Computed properties of TaHf5O12 (C2/m)

This crystal was modelled from TaTi5O12 (C2/m; itself a constructed crystal) by replacing Ti by Hf.

How was it computed?
r2SCAN: meta-GGA DFT (VASP), gave the structure
PET-OMat-S: machine-learned potential, relaxed for itself

Computing times, on virtual CPUs of a shared Intel Xeon server
Method | k-points | One run
r2SCAN (VASP) | 6×6×5 | not given
r2SCAN (GPAW) | 6×6×5 | 17 min on 8 CPUs
PET-OMat-S | n/a | under 1 s on 1 CPU
One run is the wall time to compute the 18-atom cell from scratch, at fixed geometry with those k-points, plus any analysis of its bands, orbitals and charges, which differs between methods.

The density of states is a broadened average over interpolated bands, and can be 20% or more from the value at the Fermi level itself.

Where are the atoms?
The crystal is monoclinic (C2/m). Its primitive cell in POSCAR format:
TaHf5O12
1.0
4.6558 -3.4163 0.0744
4.6558 3.4163 0.0744
-2.8801 0 6.9225
O Hf Ta
12 5 1
Direct
0.696 0.304 0
0.304 0.696 0
0.0989 0.0989 0.3018
0.9011 0.9011 0.6982
0.2308 0.2308 0.0379
0.7692 0.7692 0.9621
0.4346 0.4346 0.6305
0.5654 0.5654 0.3695
0.9673 0.3621 0.665
0.0327 0.6379 0.335
0.6379 0.0327 0.335
0.3621 0.9673 0.665
0 0 0
0.3353 0.3353 0.3342
0.6647 0.6647 0.6658
0.331 0.331 0.8318
0.669 0.669 0.1682
0 0 0.5

What is known of its stability?
At 0 K, PET-OMat-S finds it unstable, with imaginary vibration in a supercell of 72 atoms (down to 222i cm⁻¹).

What does the calculation predict?
Method | Formation energy (eV/atom) | Volume per atom (Å³) | Bulk modulus (GPa) | Density of states within 0.4 eV of E_F (states/eV per atom)
r2SCAN | −3.679 | 12.32 | n/a | 0.29
PET-OMat-S | n/a | 12.57 | 215 | n/a

It has no band gap in r2SCAN, and the states at the Fermi level are mainly Ta d and Hf d. The hybrid HSE06 in the program VASP has no result, as it failed a test of convergence.